Relaxed structures: Fm-3m ScN(100) on P6322 SrTa4O11(10-12)

10 cells of ScN(100) on 1 of SrTa4O11(10-12), with [011] along [1-210]; the film is strained by +3.1% and −2.0% in the plane and +0.0% along its normal. The learned potential PET-MAD placed the film on the substrate, for up to three pairs of terminations. DFT then relaxed up to 6 Å on each side of the interface, with the rest of the substrate held and the rest of the film rigid, and the same atoms of each slab alone.

The interface (100 N, 110 O, 100 Sc, 10 Sr and 40 Ta atoms), relaxed in r2SCAN+rVV10:
360
Lattice="6.2434 0 0 0 16.4144 0 0 0 56" pbc="T T F"
O 3.482 1.714 7.257
O 1.026 11.884 7.313
O 2.35 9.581 7.42
O 5.71 9.683 7.434
O 0.555 1.554 7.488
O 1.609 6.617 7.52
O 2.356 3.906 7.718
O 2.034 14.909 7.73
Ta 4.047 9.014 7.914
Ta 5.022 1.003 7.954
O 4.24 7.158 8.004
Sr 6.183 13.763 8.137
Ta 2.902 5.622 8.252
O 4.693 15.639 8.253
Ta 0.978 10.565 8.487
Ta 1.986 2.207 8.619
O 4.737 4.763 8.95
O 3.967 13.288 9.279
Ta 2.901 14.948 9.289
Sr 0.042 6.831 9.444
O 2.402 0.547 9.532
O 4.027 9.75 9.537
O 5.01 1.682 9.599
O 5.996 11.711 9.688
O 0.756 3.154 9.828
O 2.2 11.392 9.868
O 2.201 5.761 9.97
O 1.383 14.052 10.111
O 0.549 9.144 10.211
O 3.091 3.079 10.273
Ta 5.052 3.549 10.376
Ta 4.128 11.635 10.37
O 0.003 4.901 11.237
O 3.662 15.1 11.341
Ta 1.977 4.393 11.435
Ta 1.064 12.634 11.423
O 4.727 10.386 11.748
O 3.905 4.783 11.818
O 5.607 7.359 11.835
O 3.093 12.424 11.843
O 5.456 13.042 11.8
O 5.216 2.353 11.945
Sr 3.141 0.949 12.083
Ta 0.026 9.227 12.082
O 0.961 10.96 12.364
O 1.578 2.975 12.617
O 1.582 5.728 12.865
Ta 5.356 5.728 12.865
O 1.539 13.935 12.865
Ta 4.009 13.935 12.865
O 1.578 8.481 13.113
O 0.961 0.496 13.366
Ta 0 2.218 13.543
Sr 3.122 10.425 13.543
O 5.626 4.071 13.869
O 3.891 6.606 13.868
O 5.283 9.186 13.917
O 5.474 14.813 13.868
O 3.122 15.444 13.939
O 4.665 1.2 14.171
Ta 2.004 7.003 14.321
Ta 1.117 15.21 14.321
O 3.739 12.722 14.375
O 0 6.594 14.502
O 3.122 8.424 15.295
O 0.617 2.296 15.422
Ta 5.126 8.015 15.477
Ta 4.239 16.222 15.477
O 1.544 13.818 15.627
O 2.352 0.205 15.93
O 2.161 5.832 15.88
O 0.77 8.412 15.93
O 2.504 10.947 15.929
O 0 15.989 15.858
Sr 0 4.593 16.255
Ta 3.122 12.8 16.255
O 4.082 14.522 16.431
O 4.7 6.537 16.685
Ta 0.887 1.083 16.933
O 4.661 1.083 16.933
Ta 2.235 9.29 16.933
O 4.704 9.29 16.933
O 4.7 12.043 17.181
O 4.082 4.058 17.434
Ta 3.122 5.78 17.611
Sr 0 13.988 17.611
O 2.352 1.961 17.936
O 2.504 7.633 17.936
O 0.77 10.168 17.936
O 0 2.592 18.007
O 2.161 12.748 17.985
O 1.544 4.763 18.238
Ta 4.239 2.358 18.389
Ta 5.126 10.565 18.389
O 0.617 16.284 18.443
O 3.122 10.156 18.57
O 0 11.986 19.363
Ta 1.117 3.37 19.544
O 3.739 5.859 19.49
Ta 2.004 11.577 19.544
O 4.665 0.965 19.695
O 3.122 3.136 19.926
O 5.283 9.395 19.948
O 5.474 3.767 19.997
O 3.891 11.974 19.997
O 5.626 14.51 19.997
Sr 3.122 8.155 20.323
Ta 0 16.362 20.323
O 0.961 1.67 20.499
O 1.578 10.099 20.753
O 1.539 4.645 21
Ta 4.009 4.645 21
O 1.582 12.852 21
Ta 5.356 12.852 21
O 1.578 15.606 21.248
O 0.972 7.632 21.486
Ta 0.006 9.372 21.7
Sr 3.132 1.181 21.754
O 5.474 5.58 22.017
O 3.14 6.168 22.03
O 5.605 11.21 22.022
O 3.883 13.765 21.991
O 5.275 16.283 22.043
O 4.679 8.352 22.298
Ta 1.156 5.971 22.442
Ta 1.978 14.153 22.415
O 3.752 3.462 22.522
O 0.007 13.712 22.631
Ta 4.314 6.872 23.528
O 3.044 15.53 23.459
O 0.622 9.457 23.564
Ta 5.081 15.089 23.612
O 1.587 4.518 23.776
O 2.136 12.701 23.846
O 0.086 6.711 23.963
O 2.42 7.308 24.013
O 0.732 15.459 24.178
O 2.465 1.69 24.259
Ta 3.099 3.577 24.498
O 4.184 5.239 24.545
Sr 6.125 11.738 24.467
O 4.583 13.595 24.722
O 4.626 0.01 24.944
O 4.816 8.106 25.039
Ta 1.005 8.273 25.118
O 4.979 2.849 25.243
Ta 2.233 16.369 25.193
Ta 2.818 12.886 25.562
Sr 0.14 4.901 25.703
O 2.549 8.97 25.987
O 3.842 11.263 26.057
O 2.744 14.736 26.113
O 0.053 9.889 26.191
Ta 5.067 1.352 26.317
O 2.526 3.797 26.269
O 0.602 0.589 26.364
Ta 4.401 9.382 26.354
O 1.175 12.7 26.377
O 0.604 7.101 26.532
O 3.204 0.833 26.706
N 5.032 2.048 28.237
N 4.645 8.813 28.209
Sc 3.177 3.828 28.359
Sc 0.293 10.425 28.548
N 4.857 5.407 28.6
Sc 0.196 6.999 28.553
Sc 0.267 13.599 28.565
Sc 0.363 0.415 28.708
Sc 3.33 0.421 28.715
N 1.706 5.411 28.715
Sc 3.19 7.078 28.668
N 4.941 15.276 28.746
N 1.767 2.201 28.837
Sc 0.215 3.726 28.802
N 1.681 8.751 28.808
Sc 3.254 10.521 28.848
N 4.905 12.058 28.761
Sc 3.386 13.707 28.807
N 1.815 15.271 28.836
N 1.791 11.982 28.856
Sc 4.841 5.423 30.834
N 3.311 7.078 30.818
N 0.213 0.517 30.924
N 3.379 0.541 30.938
Sc 1.817 2.158 30.911
N 0.17 3.783 30.888
N 3.343 3.791 30.921
Sc 1.755 5.421 30.894
N 0.143 7.085 30.881
Sc 1.694 8.715 30.885
N 0.157 10.339 30.903
N 3.341 10.358 30.93
Sc 4.933 12.011 30.918
N 3.348 13.662 30.945
Sc 4.941 15.296 30.924
Sc 4.881 2.139 30.984
Sc 4.872 8.725 30.974
Sc 1.742 12.04 30.965
N 0.234 13.638 30.951
Sc 1.779 15.26 30.96
N 4.895 2.162 33.133
Sc 3.322 3.809 33.14
N 1.754 5.443 33.13
Sc 0.189 7.058 33.133
N 4.869 8.708 33.117
Sc 0.225 0.519 33.161
Sc 3.33 0.504 33.166
N 1.76 2.164 33.184
Sc 0.202 3.799 33.158
N 4.876 5.443 33.151
Sc 3.307 7.075 33.152
N 1.759 8.712 33.17
Sc 0.204 10.361 33.157
Sc 3.31 10.366 33.157
N 1.767 11.986 33.175
N 4.889 12.006 33.176
Sc 0.202 13.648 33.169
Sc 3.347 13.646 33.168
N 1.776 15.298 33.179
N 4.895 15.284 33.175
N 0.202 0.513 35.388
N 3.324 0.513 35.388
Sc 1.763 2.155 35.388
Sc 4.885 2.155 35.388
N 0.202 3.796 35.388
N 3.324 3.796 35.388
Sc 1.763 5.437 35.388
Sc 4.885 5.437 35.388
N 0.202 7.079 35.388
N 3.324 7.079 35.388
Sc 1.763 8.72 35.388
Sc 4.885 8.72 35.388
N 0.202 10.362 35.388
N 3.324 10.362 35.388
Sc 1.763 12.003 35.388
Sc 4.885 12.003 35.388
N 0.202 13.645 35.388
N 3.324 13.645 35.388
Sc 1.763 15.286 35.388
Sc 4.885 15.286 35.388
Sc 0.202 0.513 37.639
Sc 3.324 0.513 37.639
N 1.763 2.155 37.639
N 4.885 2.155 37.639
Sc 0.202 3.796 37.639
Sc 3.324 3.796 37.639
N 1.763 5.437 37.639
N 4.885 5.437 37.639
Sc 0.202 7.079 37.639
Sc 3.324 7.079 37.639
N 1.763 8.72 37.639
N 4.885 8.72 37.639
Sc 0.202 10.362 37.639
Sc 3.324 10.362 37.639
N 1.763 12.003 37.639
N 4.885 12.003 37.639
Sc 0.202 13.645 37.639
Sc 3.324 13.645 37.639
N 1.763 15.286 37.639
N 4.885 15.286 37.639
N 0.202 0.513 39.89
N 3.324 0.513 39.89
Sc 1.763 2.155 39.89
Sc 4.885 2.155 39.89
N 0.202 3.796 39.89
N 3.324 3.796 39.89
Sc 1.763 5.437 39.89
Sc 4.885 5.437 39.89
N 0.202 7.079 39.89
N 3.324 7.079 39.89
Sc 1.763 8.72 39.89
Sc 4.885 8.72 39.89
N 0.202 10.362 39.89
N 3.324 10.362 39.89
Sc 1.763 12.003 39.89
Sc 4.885 12.003 39.89
N 0.202 13.645 39.89
N 3.324 13.645 39.89
Sc 1.763 15.286 39.89
Sc 4.885 15.286 39.89
Sc 0.202 0.513 42.141
Sc 3.324 0.513 42.141
N 1.763 2.155 42.141
N 4.885 2.155 42.141
Sc 0.202 3.796 42.141
Sc 3.324 3.796 42.141
N 1.763 5.437 42.141
N 4.885 5.437 42.141
Sc 0.202 7.079 42.141
Sc 3.324 7.079 42.141
N 1.763 8.72 42.141
N 4.885 8.72 42.141
Sc 0.202 10.362 42.141
Sc 3.324 10.362 42.141
N 1.763 12.003 42.141
N 4.885 12.003 42.141
Sc 0.202 13.645 42.141
Sc 3.324 13.645 42.141
N 1.763 15.286 42.141
N 4.885 15.286 42.141
N 0.202 0.513 44.392
N 3.324 0.513 44.392
Sc 1.763 2.155 44.392
Sc 4.885 2.155 44.392
N 0.202 3.796 44.392
N 3.324 3.796 44.392
Sc 1.763 5.437 44.392
Sc 4.885 5.437 44.392
N 0.202 7.079 44.392
N 3.324 7.079 44.392
Sc 1.763 8.72 44.392
Sc 4.885 8.72 44.392
N 0.202 10.362 44.392
N 3.324 10.362 44.392
Sc 1.763 12.003 44.392
Sc 4.885 12.003 44.392
N 0.202 13.645 44.392
N 3.324 13.645 44.392
Sc 1.763 15.286 44.392
Sc 4.885 15.286 44.392
Sc 0.206 0.514 46.605
Sc 3.327 0.514 46.605
N 1.761 2.153 46.621
N 4.883 2.153 46.621
Sc 0.206 3.797 46.605
Sc 3.327 3.797 46.605
N 1.761 5.436 46.621
N 4.883 5.436 46.621
Sc 0.206 7.08 46.605
Sc 3.327 7.08 46.605
N 1.761 8.719 46.621
N 4.883 8.719 46.621
Sc 0.206 10.362 46.605
Sc 3.327 10.362 46.605
N 1.761 12.002 46.621
N 4.883 12.002 46.621
Sc 0.206 13.645 46.605
Sc 3.327 13.645 46.605
N 1.761 15.285 46.621
N 4.883 15.285 46.621
N 0.202 0.511 48.799
N 3.324 0.511 48.799
Sc 1.763 2.153 48.77
Sc 4.885 2.153 48.77
N 0.202 3.794 48.799
N 3.324 3.794 48.799
Sc 1.763 5.436 48.77
Sc 4.885 5.436 48.77
N 0.202 7.077 48.799
N 3.324 7.077 48.799
Sc 1.763 8.719 48.77
Sc 4.885 8.719 48.77
N 0.202 10.36 48.799
N 3.324 10.36 48.799
Sc 1.763 12.002 48.77
Sc 4.885 12.002 48.77
N 0.202 13.643 48.799
N 3.324 13.643 48.799
Sc 1.763 15.285 48.77
Sc 4.885 15.285 48.77

The strained slab of Fm-3m ScN(100) alone (100 N and 100 Sc atoms), relaxed in r2SCAN+rVV10:
200
Lattice="6.2434 0 0 0 16.4144 0 0 0 33.6" pbc="T T F"
Sc 0.193 0.511 6.769
Sc 3.315 0.511 6.769
N 1.753 2.153 6.762
N 4.875 2.153 6.762
Sc 0.193 3.794 6.769
Sc 3.315 3.795 6.769
N 1.754 5.436 6.762
N 4.875 5.436 6.762
Sc 0.193 7.077 6.769
Sc 3.315 7.077 6.769
N 1.753 8.719 6.762
N 4.875 8.719 6.762
Sc 0.193 10.359 6.769
Sc 3.314 10.36 6.769
N 1.754 12.002 6.762
N 4.875 12.002 6.762
Sc 0.193 13.642 6.769
Sc 3.315 13.643 6.769
N 1.754 15.285 6.762
N 4.875 15.285 6.762
N 0.193 0.511 8.932
N 3.315 0.512 8.932
Sc 1.754 2.153 8.939
Sc 4.876 2.153 8.939
N 0.193 3.794 8.932
N 3.315 3.795 8.932
Sc 1.754 5.436 8.939
Sc 4.876 5.436 8.939
N 0.193 7.077 8.932
N 3.315 7.077 8.932
Sc 1.754 8.719 8.939
Sc 4.876 8.719 8.939
N 0.193 10.36 8.932
N 3.314 10.36 8.932
Sc 1.754 12.001 8.939
Sc 4.876 12.001 8.939
N 0.193 13.643 8.932
N 3.315 13.643 8.932
Sc 1.754 15.284 8.939
Sc 4.876 15.284 8.939
Sc 0.193 0.511 11.177
Sc 3.315 0.511 11.177
N 1.754 2.153 11.176
N 4.875 2.153 11.177
Sc 0.193 3.794 11.177
Sc 3.315 3.794 11.177
N 1.754 5.436 11.177
N 4.875 5.436 11.176
Sc 0.193 7.077 11.177
Sc 3.315 7.077 11.177
N 1.754 8.719 11.176
N 4.875 8.719 11.177
Sc 0.193 10.36 11.177
Sc 3.315 10.36 11.177
N 1.754 12.002 11.176
N 4.875 12.002 11.177
Sc 0.193 13.643 11.177
Sc 3.315 13.643 11.177
N 1.754 15.285 11.177
N 4.875 15.285 11.177
N 0.193 0.511 13.404
N 3.315 0.511 13.404
Sc 1.754 2.153 13.404
Sc 4.875 2.153 13.404
N 0.193 3.794 13.404
N 3.315 3.794 13.404
Sc 1.754 5.436 13.404
Sc 4.875 5.436 13.404
N 0.193 7.077 13.404
N 3.315 7.077 13.404
Sc 1.754 8.719 13.404
Sc 4.875 8.719 13.404
N 0.193 10.36 13.404
N 3.315 10.36 13.404
Sc 1.754 12.002 13.404
Sc 4.875 12.002 13.404
N 0.193 13.643 13.404
N 3.315 13.643 13.404
Sc 1.754 15.284 13.404
Sc 4.875 15.284 13.404
Sc 0.193 0.511 15.655
Sc 3.315 0.511 15.655
N 1.754 2.153 15.655
N 4.875 2.153 15.655
Sc 0.193 3.794 15.655
Sc 3.315 3.794 15.655
N 1.754 5.436 15.655
N 4.875 5.436 15.655
Sc 0.193 7.077 15.655
Sc 3.315 7.077 15.655
N 1.754 8.719 15.655
N 4.875 8.719 15.655
Sc 0.193 10.36 15.655
Sc 3.315 10.36 15.655
N 1.754 12.002 15.655
N 4.875 12.002 15.655
Sc 0.193 13.643 15.655
Sc 3.315 13.643 15.655
N 1.754 15.284 15.655
N 4.875 15.284 15.655
N 0.193 0.511 17.906
N 3.315 0.511 17.906
Sc 1.754 2.153 17.906
Sc 4.875 2.153 17.906
N 0.193 3.794 17.906
N 3.315 3.794 17.906
Sc 1.754 5.436 17.906
Sc 4.875 5.436 17.906
N 0.193 7.077 17.906
N 3.315 7.077 17.906
Sc 1.754 8.719 17.906
Sc 4.875 8.719 17.906
N 0.193 10.36 17.906
N 3.315 10.36 17.906
Sc 1.754 12.002 17.906
Sc 4.875 12.002 17.906
N 0.193 13.643 17.906
N 3.315 13.643 17.906
Sc 1.754 15.284 17.906
Sc 4.875 15.284 17.906
Sc 0.193 0.511 20.157
Sc 3.315 0.511 20.157
N 1.754 2.153 20.157
N 4.875 2.153 20.157
Sc 0.193 3.794 20.157
Sc 3.315 3.794 20.157
N 1.754 5.436 20.157
N 4.875 5.436 20.157
Sc 0.193 7.077 20.157
Sc 3.315 7.077 20.157
N 1.754 8.719 20.157
N 4.875 8.719 20.157
Sc 0.193 10.36 20.157
Sc 3.315 10.36 20.157
N 1.754 12.002 20.157
N 4.875 12.002 20.157
Sc 0.193 13.643 20.157
Sc 3.315 13.643 20.157
N 1.754 15.284 20.157
N 4.875 15.284 20.157
N 0.193 0.511 22.408
N 3.315 0.511 22.408
Sc 1.754 2.153 22.408
Sc 4.875 2.153 22.408
N 0.193 3.794 22.408
N 3.315 3.794 22.408
Sc 1.754 5.436 22.408
Sc 4.875 5.436 22.408
N 0.193 7.077 22.408
N 3.315 7.077 22.408
Sc 1.754 8.719 22.408
Sc 4.875 8.719 22.408
N 0.193 10.36 22.408
N 3.315 10.36 22.408
Sc 1.754 12.002 22.408
Sc 4.875 12.002 22.408
N 0.193 13.643 22.408
N 3.315 13.643 22.408
Sc 1.754 15.284 22.408
Sc 4.875 15.284 22.408
Sc 0.196 0.512 24.622
Sc 3.318 0.512 24.622
N 1.752 2.152 24.637
N 4.874 2.152 24.637
Sc 0.196 3.795 24.622
Sc 3.318 3.795 24.622
N 1.752 5.434 24.637
N 4.874 5.434 24.637
Sc 0.196 7.078 24.622
Sc 3.318 7.078 24.622
N 1.752 8.717 24.637
N 4.874 8.717 24.637
Sc 0.196 10.361 24.622
Sc 3.318 10.361 24.622
N 1.752 12 24.637
N 4.874 12 24.637
Sc 0.196 13.643 24.622
Sc 3.318 13.643 24.622
N 1.752 15.283 24.637
N 4.874 15.283 24.637
N 0.193 0.51 26.815
N 3.314 0.51 26.815
Sc 1.754 2.152 26.786
Sc 4.876 2.152 26.786
N 0.193 3.793 26.815
N 3.314 3.793 26.815
Sc 1.754 5.434 26.786
Sc 4.876 5.434 26.786
N 0.193 7.076 26.815
N 3.314 7.076 26.815
Sc 1.754 8.717 26.786
Sc 4.876 8.717 26.786
N 0.193 10.358 26.815
N 3.314 10.358 26.815
Sc 1.754 12 26.786
Sc 4.876 12 26.786
N 0.193 13.641 26.815
N 3.314 13.641 26.815
Sc 1.754 15.283 26.786
Sc 4.876 15.283 26.786

The interface (100 N, 110 O, 100 Sc, 10 Sr and 40 Ta atoms), relaxed in r2SCAN+rVV10:
360
Lattice="6.2434 0 0 0 16.4144 0 0 0 56" pbc="T T F"
O 3.864 9.613 6.565
O 3.58 1.838 7.976
O 0.733 11.41 7.953
O 0.611 1.587 8.111
O 3.609 6.906 8.195
Ta 3.953 9.03 8.179
O 2.278 4.043 8.253
O 2.083 14.933 8.406
Ta 5.105 0.985 8.61
O 5.861 8.655 8.572
Sr 0.058 13.535 8.666
O 4.805 15.632 8.817
O 2.187 9.122 8.955
Ta 3.28 5.357 9.077
Ta 2.048 2.199 9.242
Ta 0.67 10.238 9.298
O 4.473 10.561 9.328
O 5.008 4.799 9.56
O 4.048 13.358 9.925
Ta 2.95 14.908 9.98
O 2.447 0.639 10.181
Sr 0.156 6.996 10.171
O 5.133 1.622 10.285
O 0.847 3.15 10.539
O 2.233 11.294 10.542
O 2.248 5.792 10.584
O 6.156 11.804 10.556
O 3.209 3.252 10.715
O 1.429 14.084 10.768
Ta 4.108 11.622 10.908
Ta 5.164 3.454 11.105
O 0.549 9.102 11.089
O 0.023 4.877 11.919
Ta 1.077 12.605 12.037
O 3.678 15.149 12.006
Ta 2.001 4.426 12.128
O 4.603 10.231 12.229
O 3.91 4.752 12.497
O 5.609 7.312 12.546
O 3.087 12.451 12.482
O 5.162 2.345 12.622
O 5.481 13.072 12.584
Sr 3.109 0.87 12.823
Ta 6.234 9.302 12.845
O 0.961 10.96 13.053
O 1.578 2.975 13.307
O 1.582 5.728 13.555
Ta 5.356 5.728 13.555
O 1.539 13.935 13.555
Ta 4.009 13.935 13.555
O 1.578 8.481 13.803
O 0.961 0.496 14.056
Ta 0 2.218 14.233
Sr 3.122 10.425 14.233
O 5.626 4.071 14.558
O 3.891 6.606 14.557
O 5.283 9.186 14.607
O 5.474 14.813 14.557
O 3.122 15.444 14.629
O 4.665 1.2 14.86
Ta 2.004 7.003 15.011
Ta 1.117 15.21 15.011
O 3.739 12.722 15.065
O 0 6.594 15.192
O 3.122 8.424 15.985
O 0.617 2.296 16.112
Ta 5.126 8.015 16.166
Ta 4.239 16.222 16.166
O 1.544 13.818 16.317
O 0 15.989 16.548
O 2.352 0.205 16.619
O 2.161 5.832 16.57
O 0.77 8.412 16.619
O 2.504 10.947 16.619
Sr 0 4.593 16.944
Ta 3.122 12.8 16.944
O 4.082 14.522 17.121
O 4.7 6.537 17.374
Ta 0.887 1.083 17.622
O 4.661 1.083 17.622
Ta 2.235 9.29 17.622
O 4.704 9.29 17.622
O 4.7 12.043 17.87
O 4.082 4.058 18.124
Ta 3.122 5.78 18.3
Sr 0 13.988 18.3
O 2.352 1.961 18.625
O 2.504 7.633 18.626
O 0.77 10.168 18.625
O 0 2.592 18.697
O 2.161 12.748 18.675
O 1.544 4.763 18.928
Ta 4.239 2.358 19.078
Ta 5.126 10.565 19.078
O 0.617 16.284 19.133
O 3.122 10.156 19.26
O 0 11.986 20.053
Ta 1.117 3.37 20.234
O 3.739 5.859 20.18
Ta 2.004 11.577 20.234
O 4.665 0.965 20.384
O 3.122 3.136 20.616
O 5.283 9.395 20.638
O 5.474 3.767 20.687
O 3.891 11.974 20.687
O 5.626 14.51 20.686
Sr 3.122 8.155 21.012
Ta 0 16.362 21.012
O 0.961 1.67 21.189
O 1.578 10.099 21.442
O 1.539 4.645 21.69
Ta 4.009 4.645 21.69
O 1.582 12.852 21.69
Ta 5.356 12.852 21.69
O 1.578 15.606 21.938
O 0.971 7.609 22.126
Ta 0.017 9.315 22.344
Sr 3.104 1.218 22.443
O 5.484 5.55 22.681
O 3.124 6.165 22.721
O 5.589 11.21 22.681
O 3.875 13.743 22.762
O 5.267 16.313 22.772
O 4.688 8.284 22.868
Ta 1.127 5.969 23.149
Ta 1.957 14.157 23.149
O 3.72 3.453 23.199
O 0.004 13.691 23.347
O 0.696 9.495 24.13
Ta 4.247 6.959 24.233
O 3.037 15.478 24.22
Ta 5.1 15.15 24.276
O 1.547 4.519 24.472
O 0.036 6.736 24.657
O 2.377 7.324 24.701
O 2.114 12.793 24.797
O 0.721 15.463 24.846
O 2.425 1.653 24.938
Sr 6.204 11.562 25.049
Ta 3.106 3.653 25.195
O 4.171 5.265 25.197
O 4.858 8.492 25.367
O 4.76 13.512 25.519
O 4.615 16.325 25.713
O 4.942 2.826 25.84
Ta 0.884 8.375 25.783
Ta 2.197 0.045 25.918
Ta 3.194 12.947 26.317
Sr 0.112 4.983 26.431
O 2.388 9.329 26.38
O 2.534 3.859 26.945
O 6.114 9.915 26.898
O 0.6 0.676 26.978
Ta 5.042 1.414 27.022
O 3.693 11.287 27.028
O 2.592 14.591 26.994
Ta 4.196 9.086 27.091
O 0.499 7.23 27.207
O 3.174 0.859 27.383
O 3.746 7.324 27.383
N 4.993 2.271 28.811
Sc 3.116 4.083 29.101
N 4.66 9.147 29.131
Sc 0.168 10.584 29.114
Sc 0.092 7.223 29.24
Sc 3.121 7.296 29.282
Sc 3.208 10.876 29.345
N 1.657 12.358 29.271
Sc 3.223 0.748 29.45
N 4.847 5.547 29.375
N 1.634 5.614 29.402
N 1.625 9.022 29.4
N 4.77 12.454 29.394
Sc 0.1 13.95 29.419
Sc 3.236 14.058 29.416
N 4.851 15.616 29.435
Sc 0.276 0.707 29.48
N 1.725 2.434 29.534
Sc 0.135 4.002 29.526
N 1.717 15.611 29.559
Sc 4.76 5.7 31.532
N 0.08 7.364 31.527
N 3.23 7.35 31.536
Sc 1.629 9.009 31.494
Sc 4.776 9.02 31.503
N 0.093 10.641 31.526
N 3.236 10.69 31.524
N 0.113 0.811 31.632
N 3.294 0.824 31.648
Sc 1.734 2.453 31.631
N 0.099 4.038 31.605
N 3.262 4.057 31.611
Sc 1.681 5.723 31.585
Sc 1.653 12.283 31.577
Sc 4.805 12.287 31.553
N 0.13 13.922 31.591
N 3.231 13.949 31.606
Sc 4.819 15.595 31.63
Sc 4.8 2.431 31.734
Sc 1.698 15.54 31.669
N 4.806 2.445 33.831
Sc 0.12 4.105 33.846
Sc 3.233 4.109 33.833
N 1.668 5.725 33.808
N 4.8 5.727 33.832
Sc 0.099 7.369 33.788
Sc 3.231 7.386 33.796
N 1.672 9.01 33.818
N 4.783 9.01 33.773
Sc 0.107 10.631 33.795
Sc 3.226 10.637 33.801
N 1.671 12.277 33.803
N 4.797 12.291 33.826
Sc 0.107 13.91 33.837
Sc 3.249 13.909 33.829
N 4.806 15.559 33.848
Sc 0.138 0.795 33.854
Sc 3.235 0.789 33.863
N 1.68 2.44 33.872
N 1.68 15.579 33.859
N 0.113 0.799 36.059
N 3.235 0.799 36.059
Sc 1.674 2.44 36.059
Sc 4.796 2.44 36.059
N 0.113 4.082 36.059
N 3.235 4.082 36.059
Sc 1.674 5.723 36.059
Sc 4.796 5.723 36.059
N 0.113 7.365 36.059
N 3.235 7.365 36.059
Sc 1.674 9.006 36.059
Sc 4.796 9.006 36.059
N 0.113 10.648 36.059
N 3.235 10.648 36.059
Sc 1.674 12.289 36.059
Sc 4.796 12.289 36.059
N 0.113 13.931 36.059
N 3.235 13.931 36.059
Sc 1.674 15.572 36.059
Sc 4.796 15.572 36.059
Sc 0.113 0.799 38.31
Sc 3.235 0.799 38.31
N 1.674 2.44 38.31
N 4.796 2.44 38.31
Sc 0.113 4.082 38.31
Sc 3.235 4.082 38.31
N 1.674 5.723 38.31
N 4.796 5.723 38.31
Sc 0.113 7.365 38.31
Sc 3.235 7.365 38.31
N 1.674 9.006 38.31
N 4.796 9.006 38.31
Sc 0.113 10.648 38.31
Sc 3.235 10.648 38.31
N 1.674 12.289 38.31
N 4.796 12.289 38.31
Sc 0.113 13.931 38.31
Sc 3.235 13.931 38.31
N 1.674 15.572 38.31
N 4.796 15.572 38.31
N 0.113 0.799 40.56
N 3.235 0.799 40.56
Sc 1.674 2.44 40.56
Sc 4.796 2.44 40.56
N 0.113 4.082 40.56
N 3.235 4.082 40.56
Sc 1.674 5.723 40.56
Sc 4.796 5.723 40.56
N 0.113 7.365 40.56
N 3.235 7.365 40.56
Sc 1.674 9.006 40.56
Sc 4.796 9.006 40.56
N 0.113 10.648 40.56
N 3.235 10.648 40.56
Sc 1.674 12.289 40.56
Sc 4.796 12.289 40.56
N 0.113 13.931 40.56
N 3.235 13.931 40.56
Sc 1.674 15.572 40.56
Sc 4.796 15.572 40.56
Sc 0.113 0.799 42.811
Sc 3.235 0.799 42.811
N 1.674 2.44 42.811
N 4.796 2.44 42.811
Sc 0.113 4.082 42.811
Sc 3.235 4.082 42.811
N 1.674 5.723 42.811
N 4.796 5.723 42.811
Sc 0.113 7.365 42.811
Sc 3.235 7.365 42.811
N 1.674 9.006 42.811
N 4.796 9.006 42.811
Sc 0.113 10.648 42.811
Sc 3.235 10.648 42.811
N 1.674 12.289 42.811
N 4.796 12.289 42.811
Sc 0.113 13.931 42.811
Sc 3.235 13.931 42.811
N 1.674 15.572 42.811
N 4.796 15.572 42.811
N 0.113 0.799 45.062
N 3.235 0.799 45.062
Sc 1.674 2.44 45.062
Sc 4.796 2.44 45.062
N 0.113 4.082 45.062
N 3.235 4.082 45.062
Sc 1.674 5.723 45.062
Sc 4.796 5.723 45.062
N 0.113 7.365 45.062
N 3.235 7.365 45.062
Sc 1.674 9.006 45.062
Sc 4.796 9.006 45.062
N 0.113 10.648 45.062
N 3.235 10.648 45.062
Sc 1.674 12.289 45.062
Sc 4.796 12.289 45.062
N 0.113 13.931 45.062
N 3.235 13.931 45.062
Sc 1.674 15.572 45.062
Sc 4.796 15.572 45.062
Sc 0.117 0.799 47.276
Sc 3.238 0.799 47.276
N 1.672 2.439 47.291
N 4.794 2.439 47.291
Sc 0.117 4.082 47.276
Sc 3.238 4.082 47.276
N 1.672 5.722 47.291
N 4.794 5.722 47.291
Sc 0.117 7.365 47.276
Sc 3.238 7.365 47.276
N 1.672 9.005 47.291
N 4.794 9.005 47.291
Sc 0.117 10.648 47.276
Sc 3.238 10.648 47.276
N 1.672 12.288 47.291
N 4.794 12.288 47.291
Sc 0.117 13.931 47.276
Sc 3.238 13.931 47.276
N 1.672 15.571 47.291
N 4.794 15.571 47.291
Sc 1.674 2.439 49.44
Sc 4.796 2.439 49.44
Sc 1.674 5.722 49.44
Sc 4.796 5.722 49.44
Sc 1.674 9.005 49.44
Sc 4.796 9.005 49.44
Sc 1.674 12.288 49.44
Sc 4.796 12.288 49.44
Sc 1.674 15.571 49.44
Sc 4.796 15.571 49.44
N 0.113 0.797 49.469
N 3.235 0.797 49.469
N 0.113 4.08 49.469
N 3.235 4.08 49.469
N 0.113 7.363 49.469
N 3.235 7.363 49.469
N 0.113 10.646 49.469
N 3.235 10.646 49.469
N 0.113 13.929 49.469
N 3.235 13.929 49.469
